Relaxed structures from a DFT study of Cl at the Σ3 (111)[1-10] symmetric tilt grain boundary (coherent twin) in fcc Ir

They can include metastable forms and reference structures, such as a clean host or a free molecule. Learned potentials proposed many of the starting structures, and made any amorphous part.

A bicrystal and its third vector (ClIr143), relaxed in r2SCAN:
144
Lattice="8.1564 -4.7091 0.0007 8.1564 4.7091 0.0014 0.0034 0.0019 26.6682" pbc="T T T"
Ir 6.118 -3.532 -0.001
Ir 8.838 -3.532 0
Ir 4.758 -1.177 -0.001
Ir 7.476 -1.176 0
Ir 10.197 -1.175 0
Ir 12.916 -1.177 0
Ir 3.401 1.176 0
Ir 6.119 1.176 0
Ir 8.837 1.176 -0.001
Ir 11.556 1.178 0
Ir 7.477 3.532 0
Ir 10.197 3.529 0
Ir 3.4 -1.963 2.23
Ir 6.118 -1.962 2.229
Ir 8.836 -1.965 2.226
Ir 11.556 -1.962 2.227
Ir 2.037 0.393 2.226
Ir 4.758 0.391 2.229
Ir 7.477 0.392 2.231
Ir 10.195 0.391 2.229
Ir 12.915 0.392 2.229
Ir 15.633 0.391 2.229
Ir 6.118 2.746 2.229
Ir 8.837 2.746 2.229
Ir 4.759 -2.746 4.435
Ir 7.478 -2.746 4.435
Ir 10.198 -2.747 4.437
Ir 0.683 -0.393 4.435
Ir 3.401 -0.394 4.438
Ir 6.116 -0.392 4.436
Ir 8.837 -0.391 4.439
Ir 11.557 -0.394 4.436
Ir 14.274 -0.393 4.438
Ir 4.759 1.963 4.436
Ir 7.479 1.961 4.436
Ir 10.196 1.96 4.436
Ir 8.837 -3.533 6.659
Ir 2.042 -1.175 6.657
Ir 4.765 -1.18 6.669
Ir 7.481 -1.178 6.659
Ir 10.197 -1.177 6.656
Ir 12.921 -1.175 6.661
Ir 3.401 1.177 6.656
Ir 6.118 1.178 6.66
Ir 8.839 1.183 6.669
Ir 11.557 1.176 6.66
Ir 14.276 1.175 6.659
Ir 7.477 3.533 6.659
Ir 6.109 -1.959 8.874
Ir 8.832 -1.96 8.876
Ir 11.558 -1.962 8.885
Ir 2.04 0.385 8.875
Ir 4.754 0.394 8.886
Ir 7.473 0.389 8.885
Ir 10.196 0.386 8.886
Ir 12.916 0.392 8.886
Ir 15.634 0.391 8.887
Ir 6.119 2.746 8.886
Ir 8.836 2.736 8.874
Ir 11.551 2.744 8.885
Ir 10.184 -2.755 11.023
Ir 7.442 -2.742 11.08
Ir 3.384 -0.399 11.103
Ir 6.112 -0.395 11.09
Ir 8.824 -0.404 11.104
Ir 11.567 -0.386 11.088
Ir 14.298 -0.38 11.115
Ir 4.771 1.967 11.088
Ir 7.478 1.961 11.102
Ir 10.192 1.957 11.09
Ir 12.916 1.961 11.102
Ir 8.824 4.282 11.082
Cl 9.343 -3.241 13.245
Ir 4.79 -1.161 13.335
Ir 12.941 -1.163 13.335
Ir 7.445 -1.143 13.337
Ir 6.12 1.184 13.334
Ir 8.867 1.195 13.335
Ir 11.564 1.174 13.334
Ir 14.269 1.172 13.335
Ir 7.471 3.527 13.335
Ir 10.211 3.485 13.337
Ir 10.224 -1.089 13.351
Ir 3.49 1.156 13.351
Ir 4.768 -2.743 15.566
Ir 7.463 -2.743 15.574
Ir 10.199 -2.747 15.638
Ir 3.386 -0.394 15.567
Ir 6.12 -0.392 15.581
Ir 8.83 -0.404 15.569
Ir 11.573 -0.382 15.582
Ir 14.306 -0.375 15.556
Ir 4.777 1.971 15.582
Ir 7.486 1.966 15.568
Ir 10.198 1.962 15.581
Ir 8.834 4.301 15.576
Ir 7.485 -4.313 17.777
Ir 3.401 -1.961 17.783
Ir 6.116 -1.956 17.793
Ir 8.84 -1.957 17.787
Ir 11.57 -1.955 17.791
Ir 2.046 0.392 17.787
Ir 4.761 0.398 17.783
Ir 7.48 0.392 17.784
Ir 10.203 0.391 17.783
Ir 12.924 0.398 17.781
Ir 8.842 2.741 17.793
Ir 6.128 2.75 17.781
Ir 6.127 -3.53 20.009
Ir 8.843 -3.529 20.008
Ir 2.047 -1.171 20.008
Ir 4.771 -1.176 19.999
Ir 7.487 -1.175 20.009
Ir 10.203 -1.174 20.013
Ir 12.924 -1.173 20.003
Ir 3.406 1.18 20.013
Ir 6.125 1.182 20.009
Ir 8.845 1.187 19.999
Ir 11.563 1.18 20.009
Ir 7.485 3.537 20.01
Ir 4.766 -2.742 22.23
Ir 7.485 -2.743 22.23
Ir 10.204 -2.743 22.233
Ir 0.688 -0.389 22.23
Ir 3.408 -0.391 22.227
Ir 6.123 -0.388 22.233
Ir 8.843 -0.387 22.229
Ir 11.563 -0.39 22.232
Ir 14.28 -0.39 22.231
Ir 4.765 1.967 22.232
Ir 7.486 1.965 22.232
Ir 10.203 1.963 22.232
Ir 7.484 -4.313 24.44
Ir 3.407 -1.959 24.435
Ir 6.125 -1.959 24.439
Ir 8.843 -1.961 24.442
Ir 11.563 -1.958 24.44
Ir 2.044 0.397 24.442
Ir 4.765 0.395 24.438
Ir 7.484 0.396 24.437
Ir 10.202 0.395 24.438
Ir 12.922 0.396 24.438
Ir 6.125 2.75 24.438
Ir 8.844 2.75 24.439

A bicrystal and its third vector (ClIr59), relaxed in r2SCAN:
60
Lattice="4.0782 2.3546 0.0038 -5.4376 4.7091 -0.0019 0.0185 0.0105 26.7246" pbc="T T T"
Ir 0.68 1.177 -0.001
Ir -0.681 3.531 -0.001
Ir 2.039 3.531 0.003
Ir -2.039 5.886 0.003
Ir -2.039 2.747 2.228
Ir 0.679 2.746 2.227
Ir 3.396 2.745 2.23
Ir -3.399 5.1 2.225
Ir -0.679 5.1 2.231
Ir -0.677 1.963 4.434
Ir 2.042 1.963 4.437
Ir -4.755 4.318 4.434
Ir -2.038 4.316 4.434
Ir 0.68 4.317 4.438
Ir 0.685 1.18 6.655
Ir -3.393 3.534 6.665
Ir -0.675 3.535 6.669
Ir 2.044 3.534 6.659
Ir -2.035 5.888 6.659
Ir -2.055 2.746 8.878
Ir 0.675 2.743 8.875
Ir 3.398 2.746 8.895
Ir -3.403 5.098 8.873
Ir -0.688 5.087 8.882
Ir 2.043 1.964 11.031
Ir -0.717 1.979 11.073
Ir -4.762 4.275 11.073
Ir -2.06 4.311 11.119
Ir 0.665 4.3 11.123
Cl 1.19 1.47 13.18
Ir -3.36 3.51 13.367
Ir -0.677 3.574 13.371
Ir 2.115 3.604 13.406
Ir -1.938 5.914 13.407
Ir -0.654 1.991 15.632
Ir -4.719 4.323 15.632
Ir -2.029 4.335 15.616
Ir 0.702 4.314 15.62
Ir 2.096 1.993 15.676
Ir -2.016 2.768 17.842
Ir 0.718 2.764 17.842
Ir 3.446 2.773 17.838
Ir -3.363 5.124 17.84
Ir -0.649 5.109 17.846
Ir 0.714 1.196 20.056
Ir -3.359 3.551 20.053
Ir -0.642 3.555 20.057
Ir 2.078 3.552 20.072
Ir -2.001 5.908 20.072
Ir -0.642 1.982 22.282
Ir 2.077 1.983 22.288
Ir -4.721 4.338 22.282
Ir -2.003 4.336 22.284
Ir 0.715 4.337 22.288
Ir -2.002 2.767 24.491
Ir 0.716 2.767 24.494
Ir 3.435 2.767 24.501
Ir -3.362 5.12 24.492
Ir -0.643 5.122 24.495
Ir -3.381 3.541 26.72
